Relaxed point defects in ZnTa2O6 (P42/mnm)

Each is one defect in a periodic cell, named by the atoms that it adds and removes. Nearby atoms may have rearranged, and its site needn't be the most stable one. Unless it was free, the lattice is the bulk crystal's, which may come from another functional.

One interstitial Ru atom (O48RuTa16Zn8, charge +2), loosely relaxed in r2SCAN:
73
Lattice="-9.4781 0 0 0 -9.4781 0 -4.7391 -4.7391 9.1895" pbc="T T T"
Zn -0.403 -9.382 0.002
O -8.35 -7.694 0.001
O -6.177 -6.232 -0.001
O -1.452 -6.204 -0.001
Zn -4.734 -4.746 -0.001
O -1.502 -1.511 -0.001
O -5.774 -8.617 1.496
Ta -7.124 -7.069 1.541
Ta -2.378 -7.049 1.548
O -8.342 -0.777 1.459
O -3.747 -5.653 1.612
O -5.727 -3.817 1.646
O -0.976 -3.834 1.613
Ta -7.085 -2.463 1.586
Ta -2.358 -2.44 1.558
O -1.021 -8.507 1.677
O -8.443 -5.6 1.666
O -3.703 -0.977 1.678
O -10.745 -10.944 2.896
O -3.429 -8.016 2.915
O -6.123 -10.897 2.952
Ta -9.447 -9.474 3.03
O -8.076 -8.043 2.966
O -10.856 -6.16 3.002
O -6.091 -6.185 2.979
O -3.343 -3.334 3
O -8.134 -3.244 2.989
Ta -4.744 -9.475 3.051
Ta -4.719 -4.772 3.092
Ta -9.496 -4.747 3.065
Zn -11.843 -11.84 4.596
O -8.54 -10.365 4.575
O -3.807 -10.341 4.565
O -10.378 -8.615 4.552
O -5.652 -8.594 4.575
Zn -11.827 -7.125 4.575
Zn -7.099 -7.1 4.598
O -8.547 -5.604 4.621
O -3.8 -5.622 4.612
O -10.388 -3.851 4.611
O -5.64 -3.875 4.635
Zn -7.085 -2.384 4.609
Ta -9.456 -9.52 6.095
Ta -4.752 -9.488 6.121
Ta -9.478 -4.738 6.133
O -10.829 -10.924 6.213
O -6.119 -10.896 6.186
O -8.085 -8.073 6.189
O -3.394 -7.983 6.194
O -10.86 -6.159 6.231
Ta -4.703 -4.74 6.161
O -3.338 -3.302 6.224
O -6.006 -6.204 6.292
O -8.167 -3.276 6.271
O -5.755 -13.247 7.515
O -13.182 -10.345 7.516
O -10.463 -8.56 7.545
O -8.437 -5.716 7.504
Ta -7.114 -11.793 7.639
O -8.482 -10.392 7.571
O -5.71 -8.572 7.576
Ta -11.817 -7.204 7.596
Ta -7.096 -7.185 7.629
O -10.511 -13.364 7.692
Ta -11.861 -11.815 7.651
O -13.079 -5.522 7.723
Ru -11.835 -14.062 9.187
O -7.962 -12.729 9.188
Zn -14.183 -9.486 9.186
O -12.754 -7.952 9.186
O -8.019 -8.019 9.188
O -10.77 -6.323 9.186
Zn -9.066 -4.887 9.184

One interstitial Ru atom (O48RuTa16Zn8, charge +4, atomic moments summing to 1.9 μB), loosely relaxed in r2SCAN:
73
Lattice="-9.4781 0 0 0 -9.4781 0 -4.7391 -4.7391 9.1895" pbc="T T T"
Zn -0.428 -9.31 0.02
O -8.191 -7.806 0.013
O -6.189 -6.216 0.008
Zn -4.696 -4.732 0.003
O -1.492 -1.469 0.001
O -5.945 -8.668 1.391
O -8.34 -0.808 1.436
Ta -2.402 -7.057 1.542
Ta -2.346 -2.389 1.545
Ta -7.136 -6.879 1.623
O -8.506 -5.588 1.641
O -3.751 -5.63 1.616
O -1.009 -3.822 1.62
Ta -7.115 -2.538 1.595
O -1.028 -8.48 1.689
O -5.739 -3.858 1.663
O -3.744 -0.973 1.66
O -10.739 -10.911 2.883
O -6.159 -10.914 2.923
O -8.069 -8.014 2.933
O -3.508 -8.019 2.869
Ta -4.78 -9.509 3.039
Ta -9.439 -9.435 3.031
O -10.893 -6.162 3.013
O -6.067 -6.181 3.026
O -8.153 -3.288 3.01
O -3.337 -3.286 3.017
Ta -9.59 -4.715 3.107
Ta -4.639 -4.721 3.093
O -3.854 -10.336 4.536
Zn -2.374 -11.791 4.581
O -8.519 -10.353 4.558
O -10.362 -8.604 4.55
O -5.704 -8.604 4.562
Zn -7.108 -7.056 4.621
Zn -2.375 -7.142 4.565
O -8.6 -5.597 4.636
O -3.781 -5.596 4.625
O -10.443 -3.848 4.629
Zn -7.11 -2.408 4.604
O -5.63 -3.865 4.65
Ta -9.372 -9.486 6.08
Ta -4.846 -9.48 6.093
Ta -4.704 -4.692 6.148
O -10.81 -10.913 6.175
O -6.148 -10.916 6.169
O -8.068 -8.039 6.173
O -3.418 -8.02 6.159
Ta -9.524 -4.767 6.156
O -10.894 -6.188 6.254
O -5.976 -6.182 6.319
O -8.224 -3.291 6.305
O -3.325 -3.287 6.264
O -5.741 -13.228 7.527
O -13.225 -10.344 7.524
O -10.457 -8.615 7.545
O -8.457 -5.722 7.498
Ta -7.141 -11.812 7.641
Ta -11.848 -11.662 7.59
O -8.476 -10.38 7.568
O -5.734 -8.572 7.571
Ta -11.827 -7.323 7.564
Ta -7.082 -7.144 7.645
O -10.623 -13.393 7.751
O -13.018 -5.534 7.795
Ru -11.851 -14.21 9.188
O -7.992 -12.733 9.186
O -6.22 -10.952 9.189
Zn -4.792 -9.471 9.187
O -12.776 -7.986 9.179
O -8.004 -7.989 9.188
O -10.772 -6.397 9.173
Zn -9.058 -4.893 9.167

One interstitial Ru atom (O48RuTa16Zn8), loosely relaxed in r2SCAN:
73
Lattice="-9.4781 0 0 0 -9.4781 0 -4.7391 -4.7391 9.1895" pbc="T T T"
O -3.228 -7.962 0.031
O -8.139 -7.941 0.028
O -6.206 -6.273 -0.001
O -1.455 -6.181 0.014
Zn -9.459 -4.73 0.02
O -8.029 -3.263 0.022
Zn -4.339 -0.075 0.004
Ru -6.994 -0.229 0.102
Ta -2.358 -2.422 1.534
Ta -7.029 -2.341 1.49
Ta -7.088 -7.049 1.587
Ta -2.359 -7.049 1.599
O -3.78 -5.696 1.633
O -5.72 -3.848 1.602
O -0.98 -3.793 1.619
O -8.389 -0.827 1.565
O -0.985 -8.5 1.651
O -8.492 -5.658 1.651
O -3.71 -0.947 1.662
O -5.688 -8.416 1.79
O -10.795 -10.914 2.904
O -6.07 -10.91 2.995
O -3.309 -8.058 3
O -8.105 -8.034 2.987
O -10.852 -6.105 2.989
O -6.182 -6.097 3.023
O -8.094 -3.267 2.964
O -3.348 -3.306 2.978
Ta -9.473 -9.47 3.076
Ta -4.711 -9.481 3.079
Ta -9.427 -4.673 3.07
Ta -4.769 -4.713 3.054
Zn -7.106 -11.797 4.588
O -8.578 -10.369 4.592
O -3.792 -10.378 4.633
O -10.39 -8.598 4.589
O -5.641 -8.599 4.621
Zn -11.848 -7.068 4.622
Zn -7.149 -7.131 4.582
O -8.611 -5.601 4.637
O -3.856 -5.608 4.571
O -10.4 -3.821 4.614
O -5.693 -3.818 4.553
Zn -2.388 -2.393 4.576
Ta -4.694 -9.424 6.133
O -6.257 -6.144 6.137
Ta -4.818 -4.765 6.113
O -10.841 -10.996 6.224
O -6.134 -10.87 6.231
Ta -9.512 -9.462 6.17
O -8.104 -8.097 6.221
O -3.334 -8.081 6.188
O -10.9 -6.136 6.218
Ta -9.515 -4.727 6.156
O -3.376 -3.369 6.265
O -8.196 -3.278 6.309
O -3.995 -5.874 7.372
O -5.78 -13.254 7.545
O -10.531 -8.588 7.516
O -8.48 -5.704 7.523
Ta -11.896 -11.817 7.611
O -13.24 -10.432 7.593
O -8.523 -10.409 7.597
O -5.696 -8.503 7.575
Ta -7.095 -7.135 7.614
Ta -7.104 -11.769 7.652
Ta -11.894 -7.032 7.697
O -10.59 -13.442 7.76
O -10.525 -6.567 9.14
Zn -5.006 -14.127 9.175
Zn -9.511 -9.471 9.185
O -8.004 -8.013 9.176
O -6.247 -6.208 9.172

One interstitial Ru atom (O48RuTa16Zn8, charge +1, atomic moments summing to 1 μB), loosely relaxed in r2SCAN:
73
Lattice="-9.4781 0 0 0 -9.4781 0 -4.7391 -4.7391 9.1895" pbc="T T T"
Zn -0.384 -9.399 0
O -3.225 -8 0.01
O -8.394 -7.669 0.018
O -1.462 -6.202 0.006
Zn -9.442 -4.754 0.001
O -8.005 -3.214 0.001
Zn -4.363 -0.142 0.001
Ta -7.099 -7.107 1.515
O -8.345 -0.78 1.467
Ta -2.387 -7.059 1.564
O -3.763 -5.679 1.615
O -5.713 -3.79 1.627
O -0.96 -3.819 1.605
Ta -7.08 -2.438 1.583
Ta -2.357 -2.447 1.554
O -5.636 -8.486 1.659
O -1.007 -8.508 1.668
O -8.441 -5.607 1.668
O -3.7 -0.976 1.668
O -10.751 -10.936 2.891
O -6.11 -10.883 2.947
Ta -9.445 -9.468 3.032
O -8.072 -8.046 2.973
O -3.33 -8.044 2.98
O -6.114 -6.153 2.987
O -10.853 -6.142 2.989
O -3.334 -3.343 2.986
O -8.122 -3.238 2.985
Ta -4.716 -9.47 3.059
Ta -9.469 -4.752 3.051
Ta -4.754 -4.773 3.086
Zn -7.087 -11.847 4.613
O -8.545 -10.373 4.579
O -3.789 -10.368 4.605
O -10.363 -8.61 4.558
O -5.632 -8.601 4.594
Zn -11.815 -7.108 4.584
Zn -7.101 -7.126 4.58
O -8.552 -5.613 4.612
O -3.814 -5.621 4.598
O -5.653 -3.854 4.6
O -10.379 -3.848 4.607
Zn -11.841 -2.39 4.603
Ta -9.482 -9.533 6.107
Ta -4.728 -9.509 6.127
Ta -9.472 -4.74 6.13
O -10.844 -10.925 6.218
O -6.123 -10.898 6.203
O -8.088 -8.093 6.199
O -3.352 -8.037 6.174
O -10.858 -6.158 6.228
O -6.087 -6.185 6.236
Ta -4.722 -4.75 6.152
O -3.361 -3.307 6.225
O -8.146 -3.289 6.266
O -5.76 -13.258 7.526
O -13.199 -10.351 7.548
O -10.458 -8.547 7.545
O -8.457 -5.72 7.518
O -8.491 -10.412 7.574
O -5.693 -8.546 7.573
Ta -11.844 -7.196 7.59
Ta -7.093 -7.184 7.611
O -13.188 -5.661 7.576
O -10.495 -13.342 7.655
Ta -11.876 -11.841 7.679
Ta -7.113 -11.798 7.652
Ru -11.852 -13.986 9.176
O -10.927 -10.935 9.184
Zn -9.475 -9.479 9.186
O -8.014 -8.025 9.184
O -10.805 -6.281 9.179
O -6.244 -6.249 9.178

One interstitial Ru atom (O48RuTa16Zn8, charge +3, atomic moments summing to 1 μB), loosely relaxed in r2SCAN:
73
Lattice="-9.4781 0 0 0 -9.4781 0 -4.7391 -4.7391 9.1895" pbc="T T T"
Zn -0.41 -9.351 0
O -8.283 -7.713 0
O -6.163 -6.25 -0.001
O -1.455 -6.212 -0.001
Zn -9.471 -4.739 -0.001
O -8.307 -0.772 1.424
O -5.845 -8.647 1.455
Ta -2.38 -7.056 1.544
Ta -7.131 -6.996 1.572
O -3.739 -5.646 1.614
O -5.718 -3.841 1.648
O -0.985 -3.835 1.613
Ta -7.074 -2.503 1.588
Ta -2.35 -2.426 1.551
O -1.013 -8.501 1.677
O -8.454 -5.589 1.666
O -3.707 -0.978 1.68
O -10.724 -10.937 2.881
O -6.135 -10.904 2.946
O -3.456 -8.02 2.896
Ta -9.444 -9.459 3.035
Ta -4.755 -9.491 3.047
O -8.064 -8.038 2.953
O -10.862 -6.164 3.006
O -6.082 -6.177 2.992
O -8.136 -3.256 2.995
O -3.335 -3.319 3.007
Ta -4.681 -4.762 3.093
Ta -9.53 -4.73 3.077
O -10.367 -8.613 4.543
Zn -2.369 -11.823 4.587
O -8.529 -10.362 4.57
O -3.824 -10.336 4.554
O -5.667 -8.591 4.569
Zn -7.102 -7.083 4.606
Zn -2.359 -7.135 4.574
O -8.564 -5.599 4.633
O -3.789 -5.618 4.617
O -5.628 -3.874 4.643
O -10.404 -3.847 4.617
Zn -7.092 -2.398 4.613
Ta -9.416 -9.508 6.094
Ta -4.787 -9.471 6.109
Ta -9.491 -4.754 6.137
O -10.822 -10.914 6.198
O -6.125 -10.9 6.182
O -8.076 -8.058 6.18
O -3.397 -7.993 6.189
O -10.874 -6.164 6.239
Ta -4.701 -4.725 6.154
O -3.326 -3.298 6.236
O -5.986 -6.198 6.306
O -8.196 -3.28 6.292
O -5.748 -13.24 7.512
O -13.195 -10.332 7.519
O -10.456 -8.583 7.543
O -8.441 -5.717 7.5
Ta -7.117 -11.8 7.642
Ta -11.867 -11.738 7.619
O -8.474 -10.385 7.57
O -5.719 -8.573 7.578
Ta -11.807 -7.244 7.596
Ta -7.089 -7.171 7.636
O -10.584 -13.391 7.733
O -13.045 -5.516 7.759
Ru -11.831 -14.141 9.187
O -7.971 -12.735 9.188
Zn -9.451 -9.489 9.188
O -12.762 -7.96 9.187
O -8.008 -8.008 9.188
O -10.741 -6.38 9.186
O -6.234 -6.233 9.188
Zn -9.049 -4.909 9.183
